Relaxed crystal structures

SrMnGa2O6 (P42/mmc), relaxed in r2SCAN+U:
{"group": "P4_2/mmc", "cell": {"a": 6.094, "c": 6.621}, "sites": [["Sr", "2e", 0, 0, 0.25], ["Mn", "2c", 0, 0.5, 0], ["Ga", "4k", 0.2172, 0.5, 0.5], ["O", "4i", 0, 0.5, 0.2939], ["O", "8q", 0.2101, 0.2763, 0]]}

SrMnGa2O6 (C2/c), relaxed in r2SCAN+U:
{"group": "C2/c", "cell": {"a": 10.231, "b": 8.913, "c": 5.54, "beta": 106.19}, "sites": [["Sr", "4e", 0, 0.3225, 0.25], ["Mn", "4e", 0, 0.9118, 0.25], ["Ga", "8f", 0.2844, 0.0999, 0.1879], ["O", "8f", 0.0958, 0.0821, 0.1092], ["O", "8f", 0.3727, 0.2802, 0.3038], ["O", "8f", 0.3579, 0.0199, 0.9584]]}

SrMnGa2O6 (C2/c), relaxed in r2SCAN+U:
{"group": "I2/a", "cell": {"a": 5.802, "b": 15.431, "c": 5.76, "beta": 87.09}, "sites": [["Sr", "4e", 0.25, 0.086, 0.5], ["Mn", "4e", 0.25, -0.0042, 0], ["Ga", "8f", -0.0045, 0.194, 0.0805], ["O", "8f", -0.0095, 0.0033, 0.2168], ["O", "4e", 0.25, 0.1233, 0], ["O", "4e", 0.25, 0.8729, 0], ["O", "8f", 0.0116, 0.2122, 0.3903]]}

SrMnGa2O6 (I41/a), relaxed in r2SCAN+U:
{"group": "I4_1/a", "origin": 1, "cell": {"a": 5.846, "c": 31.964}, "sites": [["Sr", "8e", 0, 0, 0.3289], ["Mn", "8e", 0, 0, 0.1257], ["Ga", "16f", 0.0508, 0.26, 0.0313], ["O", "8e", 0, 0, 0.0656], ["O", "8e", 0, 0, 0.1842], ["O", "16f", 0.2169, 0.2512, 0.1241], ["O", "16f", 0.319, 0.1582, 0.0102]]}

SrMnGa2O6 (P21/c), relaxed in r2SCAN+U:
{"group": "P2_1/n", "cell": {"a": 9.765, "b": 10.845, "c": 8.724, "beta": 107.58}, "sites": [["Sr", "4e", 0.2575, 0.1616, 0.1438], ["Sr", "4e", 0.2617, 0.1592, 0.5313], ["Ga", "4e", 0.9147, 0.6062, 0.7229], ["Ga", "4e", 0.9216, 0.6021, 0.0578], ["Mn", "4e", 0.9206, 0.5973, 0.3875], ["Ga", "4e", 0.9459, 0.1107, 0.7326], ["Ga", "4e", 0.9323, 0.105, 0.061], ["Mn", "4e", 0.9358, 0.1126, 0.3971], ["O", "4e", 0.7035, 0.6504, 0.6493], ["O", "4e", 0.6943, 0.6393, 0.9817], ["O", "4e", 0.7045, 0.6408, 0.3133], ["O", "4e", 0.617, 0.9812, 0.623], ["O", "4e", 0.6068, 0.9835, 0.9589], ["O", "4e", 0.609, 0.9871, 0.2798], ["O", "4e", 0.0255, 0.2891, 0.751], ["O", "4e", 0.0268, 0.2856, 0.0916], ["O", "4e", 0.03, 0.2844, 0.434], ["O", "4e", 0.9303, 0.9203, 0.7184], ["O", "4e", 0.9298, 0.9268, 0.0615], ["O", "4e", 0.9278, 0.9352, 0.3977]]}

SrMnGa2O6 (C2/c), relaxed in r2SCAN+U:
{"group": "C2/c", "cell": {"a": 16.471, "b": 5.78, "c": 11.533, "beta": 110.45}, "sites": [["Sr", "8f", 0.0864, 0.2481, 0.0428], ["Mn", "4e", 0, 0.2634, 0.25], ["Mn", "4e", 0, 0.7632, 0.25], ["Ga", "8f", 0.1943, -0.0248, 0.8873], ["Ga", "8f", 0.1939, 0.5228, 0.3071], ["O", "8f", 0.0024, -0.0126, 0.8596], ["O", "8f", 0.0031, 0.5128, 0.1431], ["O", "8f", 0.1248, 0.2622, 0.3006], ["O", "8f", 0.1251, 0.7621, 0.3257], ["O", "8f", 0.2125, -0.0078, 0.0515], ["O", "8f", 0.2138, 0.4861, 0.163]]}

SrMnGa2O6 (P21/c), relaxed in r2SCAN+U:
{"group": "P2_1/c", "cell": {"a": 8.242, "b": 5.788, "c": 11.545, "beta": 110.5}, "sites": [["Sr", "4e", 0.172, 0.0032, 0.2932], ["Mn", "2a", 0, 0, 0], ["Mn", "2c", 0, 0.5, 0], ["Ga", "4e", 0.3883, 0.7362, 0.1352], ["Ga", "4e", 0.389, 0.2342, 0.0588], ["O", "4e", 0.0008, 0.7502, 0.1079], ["O", "4e", -0.0001, 0.7497, 0.8912], ["O", "4e", 0.2497, -0.0031, 0.0752], ["O", "4e", 0.2503, 0.4966, 0.049], ["O", "4e", 0.4266, 0.7659, 0.2993], ["O", "4e", 0.4241, 0.2437, 0.9123]]}

SrMnGa2O6 (Pnma), relaxed in r2SCAN+U:
{"group": "Pnma", "cell": {"a": 5.64, "b": 5.917, "c": 15.375}, "sites": [["Sr", "4c", 0.5101, 0.25, 0.0878], ["Mn", "4c", 0.0033, 0.25, 0.9954], ["Ga", "8d", 0.0465, -0.0029, 0.1926], ["O", "8d", 0.217, -0.0006, 1.008], ["O", "4c", -0.0331, 0.25, 0.124], ["O", "4c", 1.0428, 0.25, 0.8731], ["O", "8d", 0.365, 0.0077, 0.2103]]}

SrMnGa2O6 (C2/c), relaxed in r2SCAN+U:
{"group": "C2/c", "cell": {"a": 10.579, "b": 8.795, "c": 5.458, "beta": 106.09}, "sites": [["Sr", "4e", 0, 0.1764, 0.25], ["Mn", "4e", 0, 0.5739, 0.25], ["Ga", "8f", 0.2336, 0.0892, 0.9238], ["O", "8f", 0.1004, 0.4324, 0.4933], ["O", "8f", 0.1249, 0.2797, 0.9434], ["O", "8f", 0.1491, 0.0276, 0.6063]]}

SrMnGa2O6 (C2/m), relaxed in r2SCAN+U:
{"group": "C2/m", "cell": {"a": 5.017, "b": 8.756, "c": 6.106, "beta": 105.17}, "sites": [["Sr", "2d", 0, 0.5, 0.5], ["Mn", "2a", 0, 0, 0], ["Ga", "4g", 0, 0.3312, 0], ["O", "4i", 0.7302, 0, 0.1741], ["O", "8j", 0.2185, 0.1597, 0.1734]]}
